Relaxed structures from a DFT study of F on O's site in amorphous Ga2O3

They can include metastable forms and reference structures, such as a clean host or a free molecule. Learned potentials proposed many of the starting structures, and made any amorphous part.

A periodic cell (FGa72O107, charge +1), relaxed in r2SCAN:
180
Lattice="12.9476 0 0 0 12.9476 0 0 0 12.9476" pbc="T T T"
O 4.67 6.333 0.041
Ga 2.173 1.025 0.12
O 12.159 5.997 0.061
O 10.524 0.493 0.273
O 2.313 7.007 0.291
O 4.421 9.474 0.331
Ga 1.678 8.716 0.392
O 5.88 11.567 0.425
Ga 9.175 4.861 0.508
Ga 12.047 10.331 0.493
Ga 6.378 6.029 0.635
O 12.775 8.613 0.579
O 0.41 0.913 0.701
Ga 6.274 9.601 0.822
Ga 7.023 2.576 0.87
O 0.154 3.618 0.929
O 10.356 3.541 0.992
O 3.921 4.061 1.091
O 7.438 4.5 1.065
O 7.12 7.724 1.089
F 8.267 10.195 1.145
Ga 3.443 10.983 1.064
Ga 11.473 7.192 1.322
Ga 10.016 1.807 1.448
O 5.567 1.51 1.467
Ga 3.531 5.979 1.484
O 9.684 6.339 1.466
O 10.3 8.722 1.662
O 2.678 1.632 1.803
O 2.133 9.878 1.793
Ga 5.618 12.669 1.878
Ga 8.692 7.773 2.066
Ga 0.159 1.917 2.24
O 8.315 1.919 2.208
Ga 4.219 2.658 2.279
Ga 0.41 4.829 2.273
O 11.921 10.902 2.257
O 5.443 6.16 2.522
O 3.919 12.126 2.491
O 2.171 5.412 2.63
O 5.935 9.62 2.674
O 11.308 1.521 2.76
O 12.32 6.326 2.784
O 3.472 7.778 3.051
Ga 10.576 9.884 3.095
O 6.901 12.252 3.141
O 5.752 3.396 3.221
Ga 5.291 7.947 3.193
O 0.885 0.451 3.324
Ga 2.775 0.49 3.451
O 0.283 3.351 3.467
Ga 0.017 11.796 3.516
Ga 7.773 0.868 3.585
Ga 2.389 9.331 3.643
O 8.172 8.455 3.727
Ga 6.197 5.022 3.81
Ga 7.324 10.386 3.79
O 9.178 10.9 3.755
O 3.818 1.989 3.992
Ga 2.308 6.49 4.116
O 1.252 7.986 4.223
O 11.279 8.619 4.224
O 7.826 5.697 4.276
O 1.397 10.809 4.253
Ga 10.685 2.006 4.424
O 10.165 3.738 4.42
Ga 12.58 7.197 4.454
O 9.35 0.726 4.624
O 11.603 11.957 4.753
O 6.901 1.696 4.991
Ga 5.28 2.645 5.003
O 5.725 7.606 4.952
O 0.69 5.514 5.132
Ga 0.126 3.66 5.235
Ga 7.666 7.385 5.179
O 3.504 9.734 5.228
Ga 9.152 4.866 5.337
Ga 9.749 11.784 5.325
O 2.761 0.035 5.36
O 6.501 10.193 5.45
O 3.213 5.86 5.523
O 5.629 4.518 5.557
O 11.998 1.677 5.812
O 9.538 6.794 5.834
Ga 10.559 8.387 5.926
Ga 2.35 11.203 5.854
Ga 5.006 8.997 6.132
O 1.669 3.129 6.165
O 8.039 12.287 6.163
Ga 8.17 1.16 6.307
O 12.116 7.434 6.289
O 9.916 10.023 6.322
Ga 12.167 12.759 6.334
Ga 2.624 1.54 6.464
O 4.41 2.061 6.6
O 11.879 4.183 6.602
Ga 4.722 5.732 6.587
Ga 2.054 4.925 6.665
O 0.661 11.798 6.825
O 9.526 2.219 6.965
O 7.411 7.517 7.025
Ga 6.731 11.301 6.991
O 8.486 4.738 7.071
O 10.53 12.415 7.143
Ga 12.165 5.911 7.291
Ga 11.265 2.643 7.408
O 4.634 7.405 7.38
O 7.164 1.896 7.706
O 3.583 4.728 7.746
O 2.946 10.994 7.685
Ga 8.972 6.478 7.809
O 5.543 9.885 7.754
O 5.521 12.501 7.912
Ga 5.451 1.409 7.955
O 0.906 5.624 7.969
Ga 9.843 10.899 7.982
O 1.91 0.935 8.117
Ga 8.444 3.231 8.221
Ga 7.546 8.909 8.252
O 8.006 10.692 8.317
O 9.385 8.297 8.429
Ga 1.603 12.035 8.431
O 10.802 6.114 8.46
O 12.193 1.761 8.777
Ga 4.456 11.195 8.773
O 10.208 3.417 9.072
Ga 5.103 7.212 9.139
O 5.495 5.401 9.328
O 4.564 2.21 9.4
Ga 3.883 3.973 9.37
O 10.787 10.344 9.443
Ga 0.99 1.775 9.538
O 1.87 3.396 9.535
O 8.585 5.864 9.574
O 6.669 8.062 9.63
Ga 0.957 4.953 9.695
O 7.433 3.387 9.822
O 0.634 11.312 9.798
Ga 10.456 8.53 9.91
Ga 10.335 5.075 9.983
O 3.206 12.326 9.973
Ga 10.745 1.856 10.077
O 8.974 1.238 10.275
Ga 7.052 5.104 10.28
O 12.244 5.009 10.526
O 5.095 10.626 10.501
Ga 4.162 0.825 10.648
O 4.045 7.757 10.579
O 12.047 8.097 10.56
Ga 11.849 11.23 10.672
O 11.166 0.013 10.78
O 1.521 6.329 10.791
O 5.982 0.417 10.865
Ga 7.224 1.948 10.985
O 1.049 0.79 11.122
O 3.643 4.65 11.096
Ga 7.486 7.865 11.264
O 9.211 8.471 11.326
Ga 1.718 11.586 11.331
Ga 12.72 6.694 11.408
Ga 4.065 9.399 11.448
Ga 6.378 11.633 11.543
O 11.732 2.465 11.557
Ga 3.215 6.426 11.643
O 8.25 11.697 11.593
Ga 9.308 0.251 11.841
O 9.99 4.803 11.786
O 7.132 6.157 11.815
O 2.248 9.723 11.786
O 3.45 1.868 11.984
O 6.963 9.498 12.034
O 6.092 3.139 12.129
Ga 12.264 0.73 12.2
O 10.689 10.543 12.236
Ga 4.316 3.481 12.349
Ga 8.917 10.093 12.268
O 0.033 11.462 12.278
O 8.043 1.549 12.616
Ga 11.696 4.038 12.61
O 2.799 12.209 12.772

A periodic cell (FGa72O107, charge +1), relaxed in HSE06:
180
Lattice="12.9476 0 0 0 12.9476 0 0 0 12.9476" pbc="T T T"
O 4.679 6.281 0.029
Ga 2.178 1.021 0.128
O 12.156 6.004 0.052
O 10.523 0.511 0.268
O 2.351 7.013 0.292
O 4.428 9.495 0.328
Ga 1.684 8.709 0.4
O 5.901 11.572 0.424
Ga 9.178 4.866 0.501
Ga 12.052 10.326 0.489
Ga 6.39 6.032 0.616
O 12.784 8.613 0.579
O 0.413 0.948 0.689
Ga 6.279 9.612 0.817
Ga 7.024 2.573 0.869
O 0.139 3.633 0.95
O 10.344 3.539 0.981
O 7.439 4.503 1.041
O 3.903 4.033 1.092
O 7.12 7.716 1.094
F 8.283 10.192 1.13
Ga 3.429 10.98 1.067
Ga 11.476 7.185 1.324
Ga 10.012 1.812 1.45
O 5.584 1.502 1.486
Ga 3.546 5.936 1.473
O 9.685 6.337 1.466
O 10.306 8.708 1.67
O 2.697 1.611 1.804
O 2.139 9.867 1.801
Ga 5.623 12.659 1.881
Ga 8.694 7.769 2.065
Ga 0.145 1.917 2.243
O 8.313 1.912 2.206
Ga 4.229 2.638 2.282
Ga 0.421 4.827 2.296
O 11.921 10.891 2.255
O 5.417 6.165 2.524
O 3.924 12.119 2.484
O 2.179 5.431 2.634
O 5.956 9.613 2.666
O 11.299 1.538 2.764
O 12.33 6.325 2.784
O 3.477 7.807 3.091
Ga 10.579 9.875 3.094
O 6.906 12.252 3.142
O 5.74 3.406 3.228
Ga 5.291 7.953 3.194
O 0.885 0.437 3.296
Ga 2.774 0.485 3.448
O 0.293 3.343 3.475
Ga 0.015 11.788 3.512
Ga 7.772 0.868 3.587
O 8.177 8.445 3.725
Ga 2.387 9.337 3.661
Ga 6.17 5.032 3.818
Ga 7.325 10.386 3.795
O 9.18 10.885 3.763
O 3.831 1.971 3.99
Ga 2.331 6.511 4.116
O 1.255 7.985 4.234
O 11.285 8.612 4.221
O 7.802 5.692 4.287
O 1.393 10.811 4.259
Ga 10.678 2.002 4.432
O 10.152 3.728 4.444
Ga 12.589 7.195 4.453
O 9.345 0.722 4.625
O 11.601 11.956 4.746
O 5.732 7.625 4.95
O 6.902 1.697 4.99
Ga 5.28 2.641 5.003
O 0.692 5.506 5.134
Ga 0.137 3.658 5.239
Ga 7.663 7.384 5.176
O 3.498 9.749 5.244
Ga 9.134 4.866 5.334
Ga 9.747 11.779 5.327
O 2.738 0.042 5.358
O 6.498 10.202 5.448
O 3.205 5.873 5.536
O 5.604 4.522 5.557
O 11.989 1.664 5.814
O 9.535 6.786 5.825
Ga 10.561 8.374 5.914
Ga 2.343 11.211 5.862
Ga 5.005 9.008 6.132
O 1.677 3.129 6.164
O 8.04 12.289 6.168
Ga 8.166 1.159 6.309
O 12.109 7.417 6.278
O 9.931 10.011 6.32
Ga 12.162 12.748 6.326
Ga 2.622 1.538 6.47
O 4.41 2.046 6.597
O 11.894 4.166 6.605
Ga 4.708 5.729 6.602
Ga 2.048 4.929 6.661
O 0.658 11.801 6.831
O 9.521 2.208 6.978
O 7.43 7.519 7.02
Ga 6.733 11.298 6.993
O 8.483 4.733 7.069
O 10.532 12.398 7.131
Ga 12.165 5.899 7.282
Ga 11.259 2.635 7.404
O 4.647 7.406 7.38
O 7.16 1.902 7.702
O 5.536 9.896 7.747
O 2.944 11.01 7.691
O 3.572 4.727 7.752
Ga 8.981 6.471 7.802
O 5.529 12.502 7.918
Ga 5.452 1.408 7.954
O 0.903 5.623 7.966
Ga 9.851 10.886 7.973
O 1.897 0.934 8.118
Ga 8.44 3.231 8.224
Ga 7.568 8.897 8.249
O 8.015 10.677 8.299
O 10.799 6.093 8.443
O 9.399 8.29 8.431
Ga 1.598 12.036 8.436
O 12.183 1.773 8.783
Ga 4.457 11.201 8.772
O 10.199 3.416 9.074
Ga 5.106 7.223 9.14
O 5.491 5.416 9.328
O 4.554 2.205 9.392
Ga 3.861 3.959 9.368
O 10.791 10.355 9.443
Ga 0.98 1.778 9.535
O 1.859 3.399 9.535
O 8.591 5.861 9.563
O 6.673 8.072 9.624
Ga 0.956 4.96 9.691
O 7.425 3.393 9.826
O 0.633 11.316 9.805
Ga 10.46 8.545 9.911
Ga 10.337 5.072 9.978
O 3.208 12.329 9.98
Ga 10.742 1.869 10.083
O 8.976 1.252 10.287
Ga 7.052 5.118 10.259
O 12.245 5.017 10.512
O 12.042 8.082 10.548
O 5.093 10.635 10.505
Ga 4.161 0.826 10.647
O 4.051 7.762 10.587
Ga 11.847 11.246 10.676
O 11.165 0.024 10.788
O 1.522 6.323 10.798
O 5.98 0.425 10.868
Ga 7.221 1.956 10.991
O 1.038 0.794 11.113
O 3.641 4.641 11.09
Ga 7.489 7.877 11.255
O 9.206 8.491 11.312
Ga 1.711 11.585 11.336
Ga 12.716 6.689 11.399
Ga 4.065 9.408 11.45
Ga 6.378 11.644 11.543
O 11.73 2.48 11.557
Ga 3.221 6.423 11.637
O 8.25 11.707 11.592
Ga 9.305 0.261 11.845
O 10.001 4.817 11.785
O 7.135 6.17 11.796
O 2.254 9.726 11.799
O 3.444 1.863 11.982
O 6.966 9.498 12.036
O 6.079 3.122 12.142
Ga 12.266 0.751 12.194
O 10.695 10.539 12.233
Ga 4.309 3.476 12.347
Ga 8.92 10.105 12.258
O 0.031 11.463 12.28
O 8.041 1.555 12.616
Ga 11.693 4.045 12.622
O 2.787 12.206 12.778

A periodic cell (FGa72O107, charge -1), relaxed in r2SCAN:
180
Lattice="12.9476 0 0 0 12.9476 0 0 0 12.9476" pbc="T T T"
Ga 2.099 1.145 0.054
Ga 11.914 10.198 0.115
O 12.064 5.966 0.198
O 0.013 8.514 0.221
O 10.451 0.342 0.324
O 2.563 7.106 0.329
Ga 1.849 8.812 0.375
O 6.02 11.649 0.429
Ga 9.168 4.706 0.489
Ga 6.458 5.949 0.517
O 4.257 9.709 0.544
O 0.369 0.965 0.697
Ga 6.991 2.532 0.865
O 0.187 3.626 0.937
Ga 6.141 9.784 0.89
O 10.409 3.471 1.007
F 8.117 9.815 1.039
O 3.772 3.951 1.072
O 7.413 4.415 1.059
Ga 3.233 11.138 1.155
O 5.539 1.47 1.444
Ga 10.025 1.743 1.436
Ga 3.59 5.81 1.43
O 9.487 6.121 1.643
Ga 11.223 6.841 1.568
O 6.857 7.421 1.605
O 10.245 8.464 1.734
O 2.657 1.6 1.798
O 1.951 9.983 1.834
Ga 5.604 12.653 1.931
O 12.008 10.713 2.105
Ga 0.137 1.924 2.243
O 8.304 1.882 2.18
Ga 8.582 7.637 2.234
Ga 4.204 2.604 2.262
Ga 0.452 4.808 2.301
O 2.159 5.525 2.622
O 3.899 12.158 2.565
O 5.019 6.025 2.732
O 5.994 9.678 2.725
O 11.301 1.532 2.782
O 12.288 6.201 2.942
Ga 10.65 9.808 2.988
Ga 5.421 7.898 3.083
O 3.569 8.05 3.082
O 5.771 3.341 3.198
O 6.893 12.27 3.186
O 0.85 0.408 3.29
Ga 0.019 11.708 3.353
Ga 2.719 0.528 3.474
O 0.358 3.336 3.499
Ga 7.762 0.895 3.596
O 9.22 10.889 3.59
Ga 2.401 9.43 3.683
Ga 6.113 4.996 3.807
O 8.22 8.474 3.848
Ga 7.377 10.373 3.824
O 3.799 2.011 3.998
Ga 2.598 6.68 3.987
O 1.321 7.981 4.199
O 11.357 8.599 4.184
O 7.74 5.709 4.267
O 1.392 10.86 4.287
Ga 10.666 2.039 4.445
O 10.1 3.754 4.381
Ga 12.682 7.182 4.53
O 9.357 0.716 4.577
O 11.639 11.901 4.639
O 5.727 7.631 4.924
O 6.92 1.717 5.021
Ga 5.281 2.634 5.002
Ga 7.629 7.379 5.238
Ga 9.774 11.793 5.168
Ga 0.141 3.583 5.28
Ga 9.1 4.87 5.324
O 3.486 9.805 5.299
O 2.733 0.104 5.381
O 0.574 5.499 5.354
O 5.562 4.511 5.55
O 3.168 5.96 5.523
O 6.51 10.199 5.464
O 12.028 1.669 5.768
O 9.537 6.772 5.79
Ga 10.553 8.376 5.842
Ga 2.347 11.267 5.891
Ga 5.011 9.043 6.129
O 8.036 12.276 6.12
O 1.73 3.187 6.178
O 9.803 9.992 6.153
Ga 12.203 12.748 6.202
Ga 8.189 1.14 6.332
O 12.118 7.499 6.316
Ga 2.653 1.607 6.488
O 4.451 2.067 6.613
O 11.895 4.081 6.62
Ga 4.698 5.779 6.561
Ga 2.003 5.026 6.689
O 9.54 2.247 6.883
O 0.689 11.878 6.859
O 10.526 12.43 6.947
Ga 6.731 11.302 6.999
O 8.424 4.753 7.051
O 7.455 7.516 7.069
Ga 12.224 5.863 7.173
O 4.676 7.441 7.378
Ga 11.241 2.63 7.494
O 7.221 1.905 7.748
O 3.572 4.804 7.739
O 3.004 11.119 7.693
Ga 9.065 6.46 7.817
O 5.506 9.947 7.762
Ga 9.822 10.918 7.775
O 5.584 12.555 7.943
Ga 5.495 1.459 7.987
O 0.89 5.686 8.079
O 1.945 1.066 8.157
Ga 8.495 3.279 8.228
O 10.821 5.914 8.293
Ga 7.693 8.889 8.29
O 8.032 10.696 8.278
Ga 1.708 12.185 8.436
O 9.468 8.277 8.494
O 12.177 1.687 8.823
Ga 4.51 11.258 8.817
O 10.96 10.338 9.007
O 10.214 3.39 9.074
Ga 5.146 7.269 9.152
Ga 3.727 3.981 9.345
O 4.548 2.282 9.389
O 5.533 5.484 9.415
O 1.801 3.508 9.527
Ga 0.954 1.869 9.582
O 8.673 5.914 9.582
O 6.707 8.138 9.64
O 7.448 3.459 9.816
Ga 0.836 5.078 9.849
O 0.788 11.372 9.767
Ga 10.507 8.689 10.037
O 3.281 12.395 9.979
Ga 10.715 1.885 10.12
Ga 10.516 5.355 10.106
O 8.952 1.2 10.27
Ga 7.142 5.203 10.268
Ga 11.972 11.202 10.295
O 11.287 7.102 10.609
O 4.042 7.823 10.574
O 5.23 10.748 10.552
Ga 4.168 0.914 10.662
O 12.251 4.595 10.666
O 11.098 12.78 10.774
O 6.013 0.535 10.856
Ga 7.261 2.04 10.97
O 3.488 4.734 11.042
O 1.316 6.517 10.955
O 1.063 0.854 11.132
O 11.753 9.594 11.182
Ga 7.485 8.015 11.302
O 9.073 8.878 11.351
Ga 1.743 11.571 11.38
Ga 6.451 11.805 11.545
Ga 3.155 6.52 11.584
Ga 4.361 9.412 11.588
O 11.606 2.246 11.684
O 8.295 11.593 11.739
Ga 9.293 0.221 11.826
O 9.945 4.675 11.786
Ga 12.664 7.145 11.822
O 2.408 9.784 11.758
O 7.348 6.242 11.853
O 3.438 1.979 11.961
O 6.063 3.171 12.122
Ga 12.225 0.504 12.236
O 6.223 8.963 12.205
Ga 4.311 3.627 12.297
O 0.017 11.58 12.316
Ga 11.735 3.968 12.519
O 8.05 1.582 12.594
Ga 9.457 10.265 12.599
O 2.774 12.327 12.781
O 4.751 6.008 12.891

A periodic cell (FGa72O107, charge -1), relaxed in HSE06:
180
Lattice="12.9476 0 0 0 12.9476 0 0 0 12.9476" pbc="T T T"
Ga 2.113 1.154 0.064
Ga 11.931 10.208 0.116
O 12.054 5.989 0.209
O 0.046 8.532 0.186
O 10.46 0.354 0.315
O 2.626 7.121 0.313
Ga 1.875 8.815 0.363
O 6.034 11.667 0.424
Ga 9.177 4.7 0.496
Ga 6.476 5.936 0.492
O 4.263 9.744 0.532
O 0.377 1.014 0.678
Ga 6.997 2.52 0.856
Ga 6.139 9.81 0.878
O 10.405 3.454 0.99
O 0.169 3.65 0.953
O 7.421 4.4 1.028
F 8.112 9.798 1.019
O 3.748 3.932 1.081
Ga 3.224 11.148 1.153
Ga 10.023 1.736 1.439
Ga 3.596 5.79 1.427
O 5.557 1.474 1.477
Ga 11.21 6.82 1.593
O 6.851 7.372 1.625
O 9.482 6.1 1.67
O 10.235 8.441 1.748
O 2.676 1.587 1.802
O 1.964 9.975 1.83
Ga 5.606 12.652 1.934
O 12.008 10.702 2.11
Ga 0.126 1.926 2.246
O 8.304 1.867 2.176
Ga 8.572 7.617 2.245
Ga 4.212 2.6 2.272
Ga 0.459 4.808 2.323
O 2.155 5.551 2.617
O 3.903 12.158 2.559
O 6.019 9.666 2.706
O 11.295 1.545 2.785
O 4.972 6.033 2.771
O 12.291 6.196 2.955
Ga 10.648 9.795 2.982
Ga 5.425 7.902 3.081
O 3.579 8.074 3.094
O 5.75 3.364 3.221
O 6.895 12.267 3.183
O 0.853 0.393 3.257
Ga 0.015 11.7 3.354
Ga 2.718 0.526 3.469
O 0.365 3.329 3.508
Ga 7.759 0.89 3.596
O 9.22 10.872 3.596
Ga 2.395 9.428 3.688
Ga 6.076 5.014 3.843
Ga 7.377 10.368 3.825
O 8.22 8.461 3.852
O 3.805 1.997 4.001
Ga 2.641 6.684 3.986
O 1.343 7.964 4.213
O 11.369 8.594 4.177
O 7.715 5.706 4.291
O 1.384 10.852 4.287
O 10.082 3.744 4.4
Ga 10.654 2.035 4.451
Ga 12.7 7.181 4.532
O 9.351 0.71 4.573
O 11.636 11.909 4.631
O 5.732 7.651 4.919
O 6.913 1.711 5.016
Ga 5.277 2.632 5.007
Ga 7.621 7.381 5.244
Ga 9.773 11.791 5.164
Ga 0.14 3.566 5.29
Ga 9.085 4.872 5.326
O 3.477 9.813 5.303
O 2.709 0.104 5.373
O 0.566 5.484 5.371
O 3.17 5.952 5.533
O 6.505 10.205 5.457
O 5.546 4.508 5.58
O 12.02 1.665 5.762
O 9.54 6.766 5.79
Ga 10.559 8.366 5.826
Ga 2.339 11.268 5.889
Ga 5.003 9.051 6.124
O 9.821 9.983 6.146
O 8.035 12.277 6.121
O 1.729 3.178 6.183
Ga 12.196 12.748 6.194
Ga 8.175 1.138 6.333
O 12.118 7.487 6.307
Ga 2.646 1.596 6.488
O 4.444 2.049 6.611
O 11.897 4.068 6.625
Ga 4.681 5.763 6.606
Ga 1.993 5.021 6.683
O 9.529 2.233 6.886
O 0.681 11.88 6.853
O 10.526 12.417 6.934
Ga 6.731 11.296 6.996
O 8.436 4.751 7.058
O 7.475 7.518 7.072
Ga 12.228 5.853 7.164
O 4.678 7.445 7.373
Ga 11.222 2.633 7.497
O 7.21 1.913 7.745
O 5.488 9.963 7.748
O 3 11.135 7.691
O 3.547 4.791 7.76
Ga 9.087 6.453 7.812
Ga 9.831 10.908 7.76
O 5.592 12.555 7.946
Ga 5.49 1.454 7.985
O 0.887 5.676 8.081
O 1.928 1.059 8.155
Ga 8.49 3.276 8.23
O 10.837 5.909 8.297
Ga 7.73 8.879 8.29
O 8.042 10.683 8.254
Ga 1.696 12.178 8.43
O 9.492 8.273 8.494
O 12.16 1.686 8.819
Ga 4.51 11.268 8.814
O 10.959 10.347 9.005
O 10.207 3.382 9.066
Ga 5.163 7.3 9.144
Ga 3.646 3.921 9.341
O 4.524 2.264 9.379
O 5.575 5.533 9.375
O 1.758 3.495 9.55
Ga 0.928 1.848 9.578
O 8.696 5.924 9.579
O 6.714 8.18 9.638
O 7.449 3.469 9.824
Ga 0.819 5.087 9.85
O 0.782 11.377 9.768
Ga 10.514 8.702 10.04
O 3.288 12.395 9.983
Ga 10.71 1.895 10.121
Ga 10.524 5.387 10.12
Ga 7.153 5.225 10.237
O 8.956 1.209 10.279
Ga 11.966 11.217 10.288
O 11.309 7.125 10.607
O 4.054 7.828 10.575
O 5.24 10.756 10.553
Ga 4.166 0.914 10.671
O 12.243 4.619 10.68
O 11.101 12.788 10.776
O 6.013 0.543 10.852
Ga 7.262 2.047 10.974
O 3.51 4.731 11.014
O 1.322 6.506 10.965
O 1.06 0.84 11.121
O 11.73 9.629 11.188
Ga 7.479 8.032 11.299
O 9.07 8.885 11.342
Ga 1.738 11.587 11.378
Ga 6.458 11.82 11.538
Ga 3.167 6.514 11.562
Ga 4.362 9.426 11.583
O 11.619 2.257 11.669
O 8.299 11.598 11.735
Ga 9.3 0.222 11.824
O 9.956 4.701 11.798
O 7.345 6.257 11.831
Ga 12.671 7.144 11.833
O 2.421 9.802 11.754
O 3.432 1.991 11.957
O 6.052 3.142 12.134
Ga 12.234 0.515 12.23
O 6.209 8.944 12.22
Ga 4.317 3.648 12.305
O 0.024 11.595 12.326
Ga 11.735 3.971 12.523
O 8.051 1.574 12.59
Ga 9.462 10.264 12.593
O 2.766 12.336 12.783
O 4.765 5.921 12.886
